Relaxed surfaces of YInIrCu (F-43m)

Miller indices refer to the conventional cell with roughly a = 6.6 Å. A slab's termination, or an adsorbate's site, needn't be the most stable one. Unless it was free, the lattice is the bulk crystal's, which may come from another functional.

A (110) slab (14 Cu, 14 In, 14 Ir and 14 Y atoms), relaxed in r2SCAN with the first 24 atoms held:
56
Lattice="6.6441 0 0 0 9.3962 0 0 0 29.3943" pbc="T T F"
Y 0 0 12.348
In 3.322 0 12.348
Ir 1.661 2.349 12.348
Cu 4.983 2.349 12.348
Y 0 4.698 12.348
In 3.322 4.698 12.348
Ir 1.661 7.047 12.348
Cu 4.983 7.047 12.348
Cu 1.661 0 14.697
Ir 4.983 0 14.697
In 0 2.349 14.697
Y 3.322 2.349 14.697
Cu 1.661 4.698 14.697
Ir 4.983 4.698 14.697
In 0 7.047 14.697
Y 3.322 7.047 14.697
Y 0 0 17.046
In 3.322 0 17.046
Ir 1.661 2.349 17.046
Cu 4.983 2.349 17.046
Y 0 4.698 17.046
In 3.322 4.698 17.046
Ir 1.661 7.047 17.046
Cu 4.983 7.047 17.046
Cu 3.995 7.291 7.015
Y 6.356 5.374 7.24
In 2.991 0.414 7.546
In 3.069 4.669 7.474
Y 6.369 9.342 7.647
Ir 1.25 2.602 7.857
Cu 5.203 2.77 7.868
Ir 1.645 7.268 7.878
Cu 1.182 4.74 9.52
Ir 5.191 4.638 9.784
Y 3.163 2.508 9.934
Y 3.422 6.842 9.919
Ir 4.765 0.033 9.964
Cu 1.851 9.216 9.997
In 6.569 2.188 10.133
In 6.621 7.131 10.067
In 6.62 2.433 19.325
In 6.565 6.886 19.262
Cu 1.847 4.517 19.397
Ir 4.761 4.73 19.433
Y 3.422 2.142 19.476
Y 3.162 7.207 19.463
Ir 5.19 9.336 19.613
Cu 1.183 0.042 19.876
Ir 1.642 2.569 21.514
Ir 1.247 7.3 21.537
Cu 5.203 7.473 21.531
Y 6.364 4.646 21.747
In 2.985 5.114 21.851
In 3.063 9.367 21.927
Y 6.351 0.683 22.153
Cu 3.992 2.6 22.376

A (111) slab (4 Cu, 4 In, 4 Ir and 4 Y atoms), relaxed in r2SCAN with the first 6 atoms held:
16
Lattice="4.6981 0 0 -2.349 4.0687 0 0 0 29.6849" pbc="T T F"
In 2.349 1.356 12.445
Ir 0 0 13.404
Y 0 2.712 14.363
Cu 2.349 1.356 15.322
In 0 0 16.281
Ir 0 2.712 17.24
Cu 0 0 7.996
In 0 2.712 8.616
Ir 2.349 1.356 9.431
Y 0 0 10.584
Cu 0 2.712 11.551
Y 2.349 1.356 18.192
Cu 0 0 19.236
In 0 2.712 20.186
Ir 2.349 1.356 20.976
Y 0 0 22.06

A (311) slab (14 Cu, 14 In, 14 Ir and 14 Y atoms), relaxed in r2SCAN with the first 22 atoms held:
56
Lattice="8.1373 0 0 2.7124 8.9962 0 0 0 29.3229" pbc="T T F"
Ir 6.781 2.862 12.157
Ir 8.137 7.36 12.157
In 4.069 3.68 12.658
In 5.425 8.178 12.658
Cu 0 0 13.159
Cu 1.356 4.498 13.159
Y 5.425 0.818 13.66
Y 6.781 5.316 13.66
Ir 2.712 1.636 14.161
Ir 4.069 6.134 14.161
In 8.137 2.453 14.661
In 9.494 6.952 14.661
Cu 5.425 3.271 15.162
Cu 6.781 7.769 15.162
Y 2.712 4.089 15.663
Y 4.069 8.587 15.663
Ir 6.781 0.409 16.164
Ir 8.137 4.907 16.164
In 4.069 1.227 16.665
In 5.425 5.725 16.665
Cu 1.356 2.045 17.166
Cu 2.712 6.543 17.166
Y 6.901 7.746 7.902
Y 8.099 0.178 7.957
In 2.866 1.747 8.494
Ir 6.939 5.227 8.487
Cu 9.518 5.771 8.507
Ir 5.493 0.857 8.565
Cu 8.766 3.386 8.564
In 4.208 6.001 8.571
Y 5.485 3.288 9.759
Ir 4.414 8.489 9.935
Ir 2.687 4.119 9.997
Cu 6.192 6.628 10.537
Cu 4.182 0.059 10.581
In 6.906 0.359 10.799
In 8.219 4.894 10.824
Y 1.491 1.979 11.479
Y 2.845 6.522 11.516
Y 6.696 2.807 17.72
Y 8.156 7.453 17.7
Ir 5.391 8.079 18.13
Ir 3.989 3.74 18.218
In 0.057 0.002 18.515
In 9.399 4.541 18.583
Cu 6.668 5.381 19.125
Y 2.81 1.398 19.709
Y 4.083 6.334 19.947
Ir 8.159 2.435 20.123
Ir 9.499 7.024 20.138
Cu 6.094 0.667 20.284
In 5.47 3.295 20.631
Cu 2.781 3.977 20.609
In 6.932 7.699 20.71
Cu 0.122 0.006 21.075
Y 8.339 4.837 21.494

A (210) slab (14 Cu, 14 In, 14 Ir and 14 Y atoms), relaxed in r2SCAN with the first 20 atoms held:
56
Lattice="6.6441 0 0 0 14.8567 0 0 0 25.6997" pbc="T T F"
Y 0 5.943 11.364
In 3.322 5.943 11.364
In 0 13.371 11.364
Y 3.322 13.371 11.364
Cu 1.661 3.714 12.107
Ir 4.983 3.714 12.107
Ir 1.661 11.142 12.107
Cu 4.983 11.142 12.107
Y 0 1.486 12.85
In 3.322 1.486 12.85
In 0 8.914 12.85
Y 3.322 8.914 12.85
Ir 1.661 6.685 13.593
Cu 4.983 6.685 13.593
Cu 1.661 14.114 13.593
Ir 4.983 14.114 13.593
In 0 4.457 14.335
Y 3.322 4.457 14.335
Y 0 11.885 14.335
In 3.322 11.885 14.335
Cu 1.08 3.278 7.694
Ir 5.388 2.176 7.962
Cu 5.906 4.788 8.188
In 3.581 0.166 8.293
Y 3.696 6.877 8.382
In 0.163 7.474 8.491
Y 0.251 14.807 8.474
Cu 2.493 12.619 8.695
Ir 1.636 5.289 9.166
Ir 4.989 12.747 9.316
Y 3.472 3.193 9.627
In 3.437 10.419 9.811
Y 0.101 10.538 9.758
In 0.121 2.905 10.098
Cu 2.02 8.153 10.29
Ir 4.904 8.24 10.535
Ir 1.893 0.838 10.608
Cu 4.86 0.87 10.586
Ir 1.893 2.134 15.092
Cu 4.86 2.102 15.113
Ir 4.904 9.588 15.164
Cu 2.02 9.675 15.409
In 0.121 0.066 15.602
Y 0.101 7.29 15.942
In 3.437 7.409 15.888
Y 3.472 14.635 16.073
Ir 4.989 5.081 16.383
Ir 1.636 12.539 16.533
Cu 2.493 5.209 17.005
Y 0.251 3.021 17.225
In 0.163 10.354 17.208
Y 3.696 10.951 17.317
In 3.581 2.806 17.406
Cu 5.906 13.04 17.512
Ir 5.388 0.795 17.738
Cu 1.08 14.55 18.006
